Relaxed structures from a DFT study of interstitial Al at the 30° Shockley partial in Si (Fd-3m)

They can include metastable forms and reference structures, such as a clean host or a free molecule. Learned potentials proposed many of the starting structures, and made any amorphous part.

The defect in the perfect supercell (AlSi576, charge +2, net moment 1 μB), relaxed in r2SCAN:
577
Lattice="20.0042 -18.8602 0 20.0042 18.8602 0 0 0 15.3993" pbc="T T T"
Si 20.001 -16.501 0
Si 22.224 -15.719 0
Si 15.557 -13.355 0
Si 22.219 -13.362 0
Si 17.78 -12.571 0
Si 24.442 -12.578 0.003
Si 11.113 -10.214 -0.001
Si 17.778 -10.215 0
Si 24.426 -10.221 0.004
Si 13.336 -9.429 -0.001
Si 19.999 -9.429 0
Si 26.642 -9.424 0.023
Si 13.335 -7.072 -0.001
Si 20 -7.072 0
Si 8.892 -6.287 -0.001
Si 15.557 -6.287 0
Si 22.221 -6.285 0
Si 28.878 -6.275 0.023
Si 8.89 -3.93 -0.001
Si 15.558 -3.93 -0.001
Si 22.223 -3.928 -0.001
Si 35.567 -3.916 0.006
Si 4.448 -3.143 0
Si 11.113 -3.146 -0.001
Si 17.78 -3.145 -0.001
Si 24.444 -3.14 0.001
Si 31.102 -3.117 0.023
Si 4.444 -0.786 0
Si 11.113 -0.789 0
Si 17.782 -0.788 -0.001
Si 24.448 -0.783 0
Si 31.115 -0.761 0.004
Si 37.787 -0.78 0.001
Si 0.002 0.001 0
Si 6.668 -0.003 0
Si 13.336 -0.007 0
Si 20.004 -0.002 -0.001
Si 26.669 0.004 0
Si 33.342 0.01 0.003
Si 6.663 2.354 0.001
Si 13.338 2.351 0.001
Si 20.007 2.355 0
Si 26.672 2.361 0
Si 33.34 2.366 0
Si 8.889 3.134 0
Si 15.56 3.134 -0.001
Si 22.229 3.143 0
Si 28.894 3.148 0
Si 35.564 3.148 0
Si 8.88 5.493 0.006
Si 15.571 5.492 0.003
Si 22.231 5.499 0
Si 28.895 5.505 -0.001
Si 11.112 6.256 -0.001
Si 17.791 6.28 0
Si 24.453 6.287 -0.001
Si 31.118 6.289 0
Si 11.095 8.617 0.031
Si 17.794 8.636 0.003
Si 24.453 8.644 -0.001
Si 20.015 9.432 -0.001
Si 26.675 9.431 -0.001
Si 13.356 11.815 0.031
Si 20.011 11.788 0.001
Si 26.674 11.788 -0.001
Si 15.588 12.585 -0.001
Si 22.233 12.575 0
Si 22.229 14.932 0
Si 17.79 15.722 0.001
Si 13.393 9.39 0.097
Si 18.892 -15.715 1.925
Si 18.889 -13.358 1.925
Si 25.553 -13.364 1.926
Si 14.447 -12.571 1.925
Si 21.111 -12.574 1.926
Si 14.446 -10.214 1.925
Si 21.106 -10.217 1.926
Si 27.772 -10.225 1.929
Si 10.003 -9.429 1.924
Si 16.668 -9.429 1.925
Si 23.326 -9.429 1.931
Si 29.989 -9.42 1.946
Si 10.002 -7.072 1.924
Si 16.668 -7.072 1.924
Si 23.331 -7.072 1.924
Si 29.998 -7.067 1.936
Si 12.224 -6.287 1.924
Si 18.89 -6.287 1.925
Si 25.553 -6.282 1.929
Si 32.214 -6.274 1.947
Si 5.557 -3.929 1.924
Si 12.224 -3.93 1.924
Si 18.891 -3.93 1.924
Si 25.555 -3.925 1.925
Si 32.234 -3.915 1.929
Si 7.78 -3.145 1.924
Si 14.447 -3.146 1.924
Si 21.113 -3.143 1.925
Si 27.777 -3.138 1.929
Si 34.456 -3.134 1.93
Si 1.112 -0.784 1.925
Si 7.778 -0.788 1.925
Si 14.448 -0.789 1.925
Si 21.115 -0.786 1.924
Si 27.782 -0.78 1.924
Si 34.454 -0.776 1.926
Si 3.335 -0.001 1.925
Si 10.001 -0.005 1.925
Si 16.67 -0.004 1.924
Si 23.337 0.001 1.925
Si 30.002 0.011 1.931
Si 36.677 0.005 1.926
Si 3.33 2.356 1.925
Si 9.999 2.352 1.926
Si 16.674 2.353 1.925
Si 23.34 2.358 1.924
Si 30.005 2.367 1.926
Si 36.674 2.362 1.925
Si 5.554 3.139 1.926
Si 12.223 3.133 1.924
Si 18.896 3.139 1.924
Si 25.561 3.145 1.925
Si 32.229 3.149 1.926
Si 12.224 5.492 1.934
Si 18.9 5.496 1.926
Si 25.563 5.502 1.924
Si 32.229 5.505 1.925
Si 7.772 6.28 1.93
Si 14.454 6.251 1.933
Si 21.121 6.285 1.924
Si 27.785 6.289 1.925
Si 21.122 8.642 1.925
Si 27.785 8.646 1.924
Si 16.707 9.436 1.933
Si 23.343 9.431 1.924
Si 16.678 11.792 1.934
Si 23.342 11.788 1.925
Si 18.902 12.578 1.925
Si 25.564 12.574 1.924
Si 18.897 14.935 1.927
Si 21.12 15.719 1.925
Si 14.512 8.599 2.024
Si 20.003 -16.501 3.85
Si 22.225 -15.717 3.85
Si 15.557 -13.356 3.85
Si 22.222 -13.36 3.85
Si 17.779 -12.572 3.85
Si 11.113 -10.214 3.849
Si 17.777 -10.215 3.85
Si 24.443 -10.219 3.85
Si 13.335 -9.429 3.849
Si 13.335 -7.072 3.849
Si 20 -7.072 3.849
Si 8.891 -6.287 3.849
Si 15.557 -6.287 3.85
Si 22.222 -6.285 3.85
Si 8.89 -3.93 3.849
Si 15.558 -3.93 3.849
Si 22.224 -3.928 3.849
Si 4.447 -3.143 3.849
Si 11.113 -3.146 3.849
Si 17.78 -3.145 3.849
Si 4.445 -0.786 3.85
Si 11.113 -0.789 3.85
Si 17.783 -0.789 3.848
Si 24.448 -0.784 3.85
Si 31.118 -0.778 3.85
Si 37.788 -0.781 3.85
Si 0.002 0.002 3.85
Si 6.667 -0.003 3.85
Si 13.335 -0.005 3.849
Si 20.004 -0.002 3.849
Si 26.669 0.003 3.85
Si 6.664 2.354 3.85
Si 20.007 2.355 3.849
Si 26.672 2.36 3.849
Si 33.34 2.363 3.85
Si 22.229 3.143 3.849
Si 35.563 3.147 3.85
Si 22.232 5.499 3.849
Si 28.895 5.505 3.85
Si 24.453 6.287 3.849
Si 31.117 6.289 3.85
Si 24.454 8.644 3.848
Si 26.675 9.431 3.849
Si 26.673 11.788 3.849
Si 22.232 12.576 3.849
Si 22.229 14.932 3.85
Si 24.444 -12.575 3.851
Si 19.999 -9.429 3.851
Si 26.664 -9.428 3.853
Si 26.665 -7.072 3.851
Si 28.884 -6.279 3.859
Si 28.892 -3.922 3.851
Si 35.568 -3.922 3.852
Si 24.445 -3.14 3.85
Si 31.114 -3.136 3.853
Si 33.34 0.006 3.851
Si 13.337 2.352 3.851
Si 8.887 3.137 3.85
Si 15.562 3.129 3.852
Si 28.893 3.148 3.851
Si 8.886 5.494 3.852
Si 15.571 5.485 3.86
Si 11.107 6.279 3.853
Si 17.789 6.281 3.851
Si 11.113 8.634 3.856
Si 17.801 8.638 3.86
Si 13.327 9.437 3.873
Si 20.019 9.432 3.852
Si 13.346 11.792 3.856
Si 20.01 11.788 3.851
Si 15.565 12.582 3.853
Si 17.787 15.722 3.85
Si 18.892 -15.715 5.774
Si 18.89 -13.358 5.774
Si 25.555 -13.363 5.774
Si 14.446 -12.571 5.774
Si 21.112 -12.573 5.774
Si 14.445 -10.214 5.774
Si 21.111 -10.216 5.774
Si 27.778 -10.221 5.774
Si 10.002 -9.429 5.774
Si 16.667 -9.429 5.774
Si 23.334 -9.429 5.774
Si 29.997 -9.428 5.774
Si 10.002 -7.072 5.774
Si 16.668 -7.072 5.774
Si 23.332 -7.072 5.774
Si 30.005 -7.072 5.774
Si 12.224 -6.287 5.774
Si 18.89 -6.286 5.774
Si 25.553 -6.283 5.774
Si 32.224 -6.279 5.774
Si 5.557 -3.929 5.774
Si 12.224 -3.93 5.774
Si 18.891 -3.929 5.774
Si 25.557 -3.927 5.774
Si 32.232 -3.922 5.774
Si 7.78 -3.145 5.774
Si 14.446 -3.145 5.774
Si 21.113 -3.143 5.774
Si 27.778 -3.137 5.774
Si 34.453 -3.136 5.774
Si 1.112 -0.784 5.774
Si 7.778 -0.788 5.774
Si 14.447 -0.788 5.774
Si 21.115 -0.786 5.774
Si 27.782 -0.781 5.774
Si 34.453 -0.779 5.774
Si 3.335 0 5.774
Si 10.001 -0.005 5.774
Si 16.671 -0.008 5.774
Si 23.337 0.001 5.774
Si 30.004 0.004 5.774
Si 36.676 0.005 5.774
Si 16.677 2.347 5.774
Si 3.331 2.357 5.774
Si 10 2.352 5.774
Si 23.339 2.358 5.774
Si 30.006 2.362 5.774
Si 36.674 2.362 5.774
Si 5.554 3.14 5.774
Si 12.223 3.136 5.774
Si 18.896 3.138 5.774
Si 25.561 3.145 5.774
Si 32.228 3.147 5.774
Si 12.226 5.492 5.774
Si 18.901 5.495 5.774
Si 25.563 5.502 5.774
Si 32.228 5.504 5.774
Si 7.773 6.283 5.774
Si 14.447 6.278 5.774
Si 21.122 6.285 5.774
Si 27.784 6.29 5.774
Si 14.461 8.635 5.774
Si 21.129 8.642 5.774
Si 27.784 8.646 5.774
Si 16.679 9.433 5.774
Si 23.348 9.431 5.774
Si 16.679 11.79 5.774
Si 23.341 11.788 5.774
Si 18.9 12.578 5.774
Si 25.563 12.574 5.774
Si 18.897 14.934 5.774
Si 21.119 15.719 5.774
Si 20.003 -16.501 7.699
Si 22.225 -15.717 7.699
Si 15.557 -13.356 7.699
Si 22.222 -13.36 7.699
Si 17.779 -12.572 7.699
Si 24.444 -12.575 7.698
Si 11.113 -10.214 7.699
Si 17.777 -10.215 7.698
Si 24.443 -10.219 7.699
Si 13.335 -9.429 7.699
Si 19.999 -9.429 7.697
Si 26.664 -9.428 7.695
Si 13.335 -7.072 7.699
Si 20 -7.072 7.699
Si 26.665 -7.072 7.698
Si 8.891 -6.287 7.699
Si 15.557 -6.287 7.699
Si 22.222 -6.285 7.699
Si 28.884 -6.279 7.69
Si 8.89 -3.93 7.699
Si 15.558 -3.93 7.699
Si 22.224 -3.928 7.699
Si 28.892 -3.922 7.698
Si 35.568 -3.922 7.696
Si 4.447 -3.143 7.699
Si 11.113 -3.146 7.699
Si 17.78 -3.145 7.7
Si 24.445 -3.141 7.698
Si 31.114 -3.136 7.695
Si 4.445 -0.787 7.699
Si 11.113 -0.789 7.699
Si 17.783 -0.789 7.7
Si 24.448 -0.784 7.699
Si 31.118 -0.778 7.699
Si 37.788 -0.781 7.698
Si 0.002 0.002 7.699
Si 6.667 -0.003 7.699
Si 13.335 -0.005 7.699
Si 20.004 -0.002 7.699
Si 26.67 0.003 7.699
Si 33.34 0.006 7.698
Si 6.664 2.354 7.698
Si 13.337 2.352 7.697
Si 20.007 2.355 7.699
Si 26.672 2.36 7.699
Si 33.34 2.363 7.699
Si 8.887 3.137 7.698
Si 15.562 3.129 7.696
Si 22.229 3.143 7.699
Si 28.893 3.148 7.697
Si 35.563 3.147 7.699
Si 8.886 5.494 7.696
Si 15.571 5.485 7.688
Si 22.232 5.499 7.699
Si 28.895 5.505 7.698
Si 11.107 6.279 7.695
Si 17.789 6.281 7.698
Si 24.453 6.287 7.699
Si 31.117 6.289 7.699
Si 11.113 8.634 7.692
Si 17.801 8.638 7.688
Si 24.454 8.644 7.7
Si 13.327 9.436 7.675
Si 20.019 9.432 7.696
Si 26.675 9.431 7.7
Si 13.346 11.792 7.692
Si 20.01 11.788 7.698
Si 26.673 11.788 7.699
Si 15.565 12.582 7.695
Si 22.232 12.576 7.699
Si 22.229 14.932 7.699
Si 17.787 15.722 7.698
Si 14.512 8.599 9.525
Si 18.892 -15.715 9.623
Si 18.889 -13.358 9.623
Si 25.553 -13.364 9.622
Si 14.447 -12.571 9.624
Si 21.111 -12.573 9.623
Si 14.446 -10.214 9.624
Si 21.106 -10.217 9.622
Si 27.772 -10.225 9.619
Si 10.003 -9.429 9.624
Si 16.668 -9.429 9.624
Si 23.326 -9.429 9.618
Si 29.989 -9.42 9.602
Si 10.002 -7.072 9.624
Si 16.668 -7.072 9.624
Si 23.331 -7.072 9.624
Si 29.998 -7.067 9.612
Si 12.224 -6.287 9.624
Si 18.89 -6.287 9.624
Si 25.553 -6.282 9.62
Si 32.214 -6.274 9.602
Si 5.557 -3.93 9.624
Si 12.224 -3.93 9.624
Si 18.891 -3.93 9.624
Si 25.555 -3.925 9.623
Si 32.234 -3.915 9.619
Si 7.78 -3.145 9.624
Si 14.447 -3.146 9.624
Si 21.113 -3.143 9.624
Si 27.777 -3.138 9.62
Si 34.456 -3.134 9.618
Si 1.112 -0.784 9.623
Si 7.778 -0.788 9.623
Si 14.448 -0.789 9.623
Si 21.115 -0.786 9.624
Si 27.782 -0.78 9.624
Si 34.454 -0.776 9.622
Si 3.335 -0.001 9.624
Si 10.001 -0.005 9.624
Si 16.67 -0.004 9.625
Si 23.337 0.001 9.624
Si 30.002 0.011 9.618
Si 36.677 0.005 9.623
Si 3.33 2.356 9.623
Si 9.999 2.352 9.622
Si 16.674 2.353 9.623
Si 23.34 2.358 9.624
Si 30.005 2.367 9.622
Si 36.674 2.362 9.623
Si 5.554 3.139 9.623
Si 12.223 3.133 9.624
Si 18.896 3.139 9.624
Si 25.561 3.145 9.624
Si 32.229 3.149 9.623
Si 12.224 5.492 9.614
Si 18.9 5.496 9.622
Si 25.563 5.502 9.624
Si 32.229 5.505 9.624
Si 7.772 6.28 9.618
Si 14.454 6.25 9.615
Si 21.121 6.285 9.624
Si 27.785 6.289 9.624
Si 21.122 8.642 9.623
Si 27.785 8.646 9.624
Si 16.707 9.436 9.615
Si 23.343 9.431 9.625
Si 16.679 11.792 9.614
Si 23.342 11.788 9.623
Si 18.902 12.578 9.624
Si 25.564 12.574 9.624
Si 18.897 14.935 9.622
Si 21.12 15.719 9.624
Si 20.001 -16.501 11.548
Si 22.224 -15.718 11.548
Si 15.557 -13.355 11.549
Si 22.219 -13.361 11.548
Si 17.78 -12.571 11.549
Si 24.442 -12.578 11.546
Si 11.113 -10.214 11.549
Si 17.778 -10.215 11.549
Si 24.426 -10.221 11.544
Si 13.336 -9.429 11.549
Si 19.999 -9.429 11.548
Si 26.642 -9.424 11.525
Si 13.335 -7.072 11.549
Si 20 -7.072 11.549
Si 8.892 -6.287 11.549
Si 15.557 -6.287 11.549
Si 22.221 -6.285 11.548
Si 28.879 -6.275 11.525
Si 8.89 -3.93 11.549
Si 15.558 -3.93 11.549
Si 22.223 -3.928 11.549
Si 35.567 -3.916 11.543
Si 4.448 -3.143 11.549
Si 11.113 -3.146 11.549
Si 17.78 -3.145 11.549
Si 24.444 -3.14 11.548
Si 31.102 -3.117 11.525
Si 4.444 -0.787 11.549
Si 11.113 -0.789 11.548
Si 17.782 -0.788 11.549
Si 24.448 -0.783 11.549
Si 31.115 -0.761 11.545
Si 37.787 -0.78 11.548
Si 0.002 0.002 11.548
Si 6.668 -0.003 11.549
Si 13.336 -0.007 11.549
Si 20.004 -0.002 11.549
Si 26.669 0.004 11.548
Si 33.342 0.009 11.546
Si 6.663 2.354 11.548
Si 13.338 2.351 11.547
Si 20.007 2.355 11.549
Si 26.672 2.361 11.549
Si 33.34 2.366 11.548
Si 8.889 3.134 11.548
Si 15.56 3.134 11.55
Si 22.229 3.143 11.549
Si 28.894 3.148 11.548
Si 35.564 3.148 11.548
Si 8.88 5.492 11.543
Si 15.571 5.492 11.546
Si 22.231 5.499 11.549
Si 28.895 5.505 11.549
Si 11.112 6.256 11.55
Si 17.791 6.28 11.549
Si 24.453 6.287 11.549
Si 31.118 6.289 11.549
Si 11.095 8.617 11.517
Si 17.794 8.636 11.546
Si 24.453 8.644 11.549
Si 13.393 9.39 11.452
Si 20.015 9.432 11.55
Si 26.675 9.431 11.549
Si 13.356 11.815 11.517
Si 20.011 11.788 11.547
Si 26.674 11.788 11.549
Si 15.588 12.586 11.55
Si 22.233 12.575 11.549
Si 22.229 14.932 11.548
Si 17.79 15.722 11.548
Si 26.657 -7.069 11.55
Si 28.887 -3.916 11.55
Si 18.894 -15.713 13.474
Si 18.89 -13.356 13.474
Si 25.54 -13.373 13.474
Si 14.447 -12.571 13.474
Si 21.113 -12.573 13.474
Si 27.659 -10.26 13.474
Si 14.446 -10.214 13.474
Si 21.107 -10.216 13.474
Si 29.889 -9.471 13.474
Si 10.003 -9.429 13.474
Si 16.668 -9.429 13.474
Si 23.328 -9.428 13.474
Si 10.002 -7.072 13.474
Si 16.668 -7.072 13.474
Si 23.329 -7.071 13.474
Si 29.968 -7.046 13.474
Si 12.224 -6.287 13.474
Si 18.89 -6.286 13.474
Si 25.55 -6.28 13.474
Si 32.228 -6.162 13.474
Si 5.557 -3.93 13.474
Si 12.224 -3.93 13.474
Si 18.891 -3.93 13.474
Si 25.553 -3.924 13.474
Si 32.229 -3.797 13.474
Si 7.78 -3.145 13.474
Si 14.447 -3.146 13.474
Si 21.113 -3.143 13.474
Si 27.774 -3.135 13.474
Si 34.48 -3.117 13.474
Si 1.11 -0.785 13.474
Si 7.778 -0.788 13.474
Si 14.448 -0.789 13.474
Si 21.115 -0.786 13.474
Si 27.78 -0.777 13.474
Si 34.457 -0.762 13.474
Si 3.333 -0.003 13.474
Si 10.001 -0.006 13.474
Si 16.67 -0.005 13.474
Si 23.337 0.001 13.474
Si 30.002 0.009 13.474
Si 36.682 0.011 13.474
Si 3.327 2.353 13.474
Si 9.998 2.351 13.474
Si 16.675 2.352 13.474
Si 23.34 2.358 13.474
Si 30.005 2.366 13.474
Si 36.675 2.367 13.474
Si 5.55 3.132 13.474
Si 12.224 3.125 13.474
Si 18.896 3.139 13.474
Si 25.561 3.145 13.474
Si 32.229 3.148 13.474
Si 12.225 5.482 13.474
Si 18.901 5.495 13.474
Si 25.563 5.502 13.474
Si 32.229 5.505 13.474
Si 7.764 6.251 13.474
Si 14.447 6.256 13.474
Si 21.122 6.285 13.474
Si 27.785 6.289 13.474
Si 14.486 8.617 13.474
Si 21.123 8.642 13.474
Si 27.785 8.646 13.474
Si 16.699 9.44 13.474
Si 23.344 9.431 13.474
Al 12.221 10.219 13.474
Si 16.688 11.793 13.474
Si 23.341 11.788 13.474
Si 18.91 12.58 13.474
Si 25.564 12.574 13.474
Si 18.897 14.936 13.474
Si 21.12 15.719 13.474
Si 26.657 -7.069 15.398
Si 28.887 -3.916 15.397
